Relaxed crystal structures

HfCoIn (Cmcm), relaxed in r2SCAN:
{"group": "Cmcm", "cell": {"a": 3.218, "b": 16.511, "c": 4.127}, "sites": [["Hf", "4c", 0, 0.0787, 0.25], ["Co", "4c", 0, 0.4512, 0.25], ["In", "4c", 0, 0.2971, 0.25]]}

HfReMn (Amm2), relaxed in r2SCAN:
{"group": "Amm2", "cell": {"a": 8.429, "b": 5.165, "c": 8.972}, "sites": [["Hf", "4c", 0.1876, 0, 0], ["Hf", "4c", 0.3159, 0, 0.3333], ["Re", "2a", 0, 0, 0.4974], ["Re", "2b", 0.5, 0, 0.8515], ["Re", "4d", 0, 0.247, 0.2513], ["Mn", "4c", 0.2596, 0, 0.6667], ["Mn", "4e", 0.5, 0.2438, 0.0914]]}

HfFeAs (Pnma), relaxed in r2SCAN:
{"group": "Pnma", "cell": {"a": 6.539, "b": 3.659, "c": 7.776}, "sites": [["Hf", "4c", 0.0383, 0.25, 0.17], ["Fe", "4c", 0.1308, 0.25, 0.5622], ["As", "4c", 0.2618, 0.25, 0.8695]]}
